Relaxed surfaces of MgRh2P (Pnma)

Miller indices refer to the conventional cell with roughly a = 6.1 Å, b = 6.9 Å, c = 5.5 Å. A slab's termination, or an adsorbate's site, needn't be the most stable one. Unless it was free, the lattice is the bulk crystal's, which may come from another functional.

A (011) slab (12 Mg, 12 P and 24 Rh atoms), relaxed in r2SCAN:
48
Lattice="6.0998 0 0 0 8.7717 0 0 0 25.6424" pbc="T T F"
Mg 5.921 4.299 7.142
Mg 3.229 8.685 7.142
Rh 4.005 2.392 7.541
Rh 5.145 6.778 7.541
P 2.319 3.839 7.75
P 0.73 8.225 7.75
Rh 1.098 1.787 7.953
Rh 1.952 6.173 7.953
Rh 5.144 0.289 9.115
Rh 4.006 4.675 9.115
P 5.436 2.597 9.295
P 3.714 6.982 9.295
Rh 1.083 3.984 9.837
Rh 1.967 8.37 9.837
Mg 2.926 2.062 9.93
Mg 0.124 6.448 9.93
Mg 5.995 0.962 11.472
Rh 5.045 3.408 11.53
Mg 3.155 5.348 11.472
Rh 4.105 7.794 11.53
P 2.344 0.429 12.04
P 0.706 4.815 12.04
Rh 2.021 2.778 12.298
Rh 1.029 7.164 12.298
Rh 4.079 1.243 13.345
Rh 5.071 5.629 13.345
P 3.756 3.592 13.603
P 5.393 7.978 13.603
Rh 1.055 0.613 14.112
Rh 1.995 4.998 14.112
Mg 0.105 3.059 14.17
Mg 2.945 7.445 14.17
Mg 3.174 1.959 15.712
Mg 5.976 6.345 15.712
Rh 5.017 0.037 15.806
Rh 4.133 4.423 15.806
P 0.664 1.424 16.347
P 2.386 5.81 16.347
Rh 0.956 3.732 16.527
Rh 2.094 8.118 16.527
Rh 5.002 2.234 17.689
Rh 4.148 6.62 17.689
P 3.78 0.182 17.893
P 5.369 4.568 17.893
Rh 2.095 1.629 18.101
Rh 0.955 6.015 18.101
Mg 2.871 4.107 18.5
Mg 0.179 8.493 18.5

A (201) slab (16 Mg, 16 P and 32 Rh atoms), relaxed in r2SCAN:
64
Lattice="6.8767 0 0 0 12.483 0 0 0 24.3902" pbc="T T F"
Mg 1.719 12.345 7.252
P 1.719 5.475 7.36
P 5.158 2.459 7.583
Mg 1.719 8.272 7.815
Mg 5.158 8.675 7.834
Rh 0.279 3.582 7.873
Rh 3.16 3.582 7.873
Rh 3.618 6.404 8.363
Rh 6.697 6.404 8.363
Rh 0.182 10.549 8.362
Rh 3.257 10.549 8.362
Rh 3.729 0.976 8.64
Rh 6.587 0.976 8.64
P 1.719 2.195 8.941
P 5.158 11.534 9.089
Mg 5.158 4.482 9.263
Mg 1.719 4.986 9.858
P 5.158 7.156 10.018
P 1.719 10.285 9.972
Rh 0.279 8.384 10.357
Rh 3.16 8.384 10.357
Mg 1.719 0.435 10.796
Mg 5.158 1.223 10.909
Rh 0.281 2.923 10.854
Rh 3.157 2.923 10.854
Rh 3.744 11.242 10.984
Rh 6.571 11.242 10.984
Rh 3.731 5.818 11.329
Rh 6.584 5.818 11.329
P 1.719 7.091 11.606
P 5.158 3.873 11.759
Mg 5.158 9.157 11.886
Mg 1.719 9.847 12.504
P 1.719 2.649 12.631
P 5.158 11.914 12.784
Rh 0.293 0.704 13.061
Rh 3.146 0.704 13.061
Rh 0.305 7.763 13.406
Rh 3.133 7.763 13.406
Rh 3.719 3.599 13.536
Rh 6.596 3.599 13.536
Mg 1.719 5.299 13.481
Mg 5.158 6.087 13.594
Rh 3.717 10.621 14.033
Rh 6.598 10.621 14.033
P 5.158 8.72 14.418
P 1.719 11.849 14.372
Mg 5.158 1.536 14.532
Mg 1.719 2.039 15.127
P 1.719 7.471 15.302
P 5.158 4.326 15.449
Rh 0.29 5.546 15.75
Rh 3.148 5.546 15.75
Rh 0.18 0.118 16.027
Rh 3.258 0.118 16.027
Rh 3.62 8.455 16.028
Rh 6.695 8.455 16.028
Rh 3.717 2.94 16.517
Rh 6.598 2.94 16.517
Mg 1.719 10.329 16.556
Mg 5.158 10.733 16.575
P 1.719 4.062 16.808
P 5.158 1.046 17.03
Mg 5.158 6.66 17.138

A (110) slab (12 Mg, 12 P and 24 Rh atoms), relaxed in r2SCAN:
48
Lattice="5.4456 0 0 0 9.1922 0 0 0 26.8644" pbc="T T F"
P 0.406 6.797 7.311
Mg 3.227 7.368 7.407
Mg 0.398 2.699 7.637
Rh 1.851 5.007 7.608
Rh 0.895 8.971 7.705
Rh 3.7 0.973 8.022
P 3.142 3.175 8.17
Rh 4.541 5.194 8.324
P 2.382 8.906 9.442
Rh 0.892 6.886 9.583
Rh 1.804 1.936 9.807
Mg 5.065 0.049 9.981
Rh 4.578 2.974 10.129
Mg 2.337 4.747 10.139
Rh 3.599 7.156 10.534
P 5.064 5.192 10.562
Rh 1.846 8.983 11.702
P 0.374 1.725 11.757
Rh 0.861 3.938 12.132
Mg 3.126 2.153 12.18
Mg 0.388 6.884 12.372
Rh 3.605 5.049 12.477
Rh 4.549 0.044 12.85
P 3.082 7.284 12.795
Rh 0.896 1.81 14.015
P 2.364 3.762 14.07
Rh 1.841 5.998 14.387
Mg 5.057 4.163 14.492
Rh 4.584 7.109 14.733
Mg 2.32 8.893 14.684
P 5.072 0.129 15.107
Rh 3.599 2.064 15.162
Rh 1.847 3.89 16.33
P 0.382 5.854 16.302
Mg 3.108 6.3 16.725
Rh 0.868 8.072 16.735
Mg 0.381 1.806 16.884
Rh 3.642 9.111 17.057
Rh 4.553 4.161 17.281
P 3.063 2.14 17.423
Rh 0.905 5.853 18.54
P 2.304 7.871 18.695
Rh 1.746 0.882 18.842
Rh 4.551 2.076 19.16
Mg 5.047 8.348 19.227
Rh 3.595 6.04 19.256
Mg 2.219 3.678 19.457
P 5.039 4.249 19.553

A (101) slab (12 Mg, 12 P and 24 Rh atoms), relaxed in r2SCAN:
48
Lattice="6.8767 0 0 0 8.1769 0 0 0 26.0815" pbc="T T F"
Mg 1.719 3.587 7.264
Mg 5.158 8.039 7.252
Rh 0.201 1.504 7.814
Rh 3.238 1.504 7.814
P 5.158 5.752 8.32
P 5.158 2.135 8.826
Rh 0.282 6.802 8.938
Rh 3.157 6.802 8.938
Rh 3.728 4.088 8.977
Rh 6.587 4.088 8.977
P 1.719 0.525 9.125
P 1.719 5.116 9.623
Rh 3.742 1.108 10.459
Rh 6.573 1.108 10.459
Mg 5.158 7.039 10.64
Mg 1.719 2.77 10.752
Mg 5.158 3.481 11.205
Mg 1.719 7.388 11.339
Rh 0.29 5.113 11.659
Rh 3.149 5.113 11.659
P 5.158 1.178 12.374
P 5.158 5.714 12.837
Rh 0.284 2.284 13.039
Rh 3.154 2.284 13.039
Rh 3.723 7.672 13.043
Rh 6.592 7.672 13.043
P 1.719 4.242 13.245
P 1.719 0.601 13.708
Rh 3.728 4.843 14.423
Rh 6.587 4.843 14.423
Mg 5.158 2.568 14.743
Mg 1.719 6.475 14.876
Mg 5.158 7.186 15.329
Mg 1.719 2.917 15.442
Rh 0.303 0.671 15.623
Rh 3.135 0.671 15.623
P 5.158 4.84 16.459
P 5.158 1.254 16.956
Rh 3.72 3.154 17.144
Rh 6.595 3.154 17.144
Rh 0.29 5.868 17.104
Rh 3.148 5.868 17.104
P 1.719 7.821 17.256
P 1.719 4.204 17.761
Rh 3.639 0.276 18.267
Rh 6.676 0.276 18.267
Mg 1.719 1.917 18.829
Mg 5.158 6.369 18.818
